Relaxed surfaces of In2S3 (R-3c)

Miller indices refer to the conventional cell with roughly a = 6.6 Å, c = 17.7 Å. A slab's termination, or an adsorbate's site, needn't be the most stable one. Unless it was free, the lattice is the bulk crystal's, which may come from another functional.

A (0001) slab (12 In and 18 S atoms), relaxed in r2SCAN+rVV10:
30
Lattice="6.5811 0 0 -3.2905 5.6994 0 0 0 31.2198" pbc="T T F"
S 4.246 0.115 8.142
S 1.267 1.965 8.142
S 4.358 3.62 8.142
In 0 0 8.799
In 0 3.8 9.343
In 3.291 1.9 9.794
S -1.016 2.019 11.16
S 2.05 3.81 11.16
S -1.034 5.57 11.16
In 0 0 12.416
In 0 3.8 12.928
S 0.961 1.742 14.16
S -2.263 3.996 14.16
S 1.302 5.661 14.16
In 3.291 1.9 15.181
In 0 0 16.039
S 2.33 0.158 17.06
S 5.279 1.939 17.06
S 2.263 3.603 17.06
In 0 3.8 18.292
In 3.291 1.9 18.804
S 1.034 2.029 20.06
S -2.05 3.789 20.06
S 1.016 5.581 20.06
In 0 0 21.426
In 0 3.8 21.877
In 3.291 1.9 22.421
S -0.956 1.785 23.078
S 2.223 3.979 23.078
S -1.267 5.635 23.078
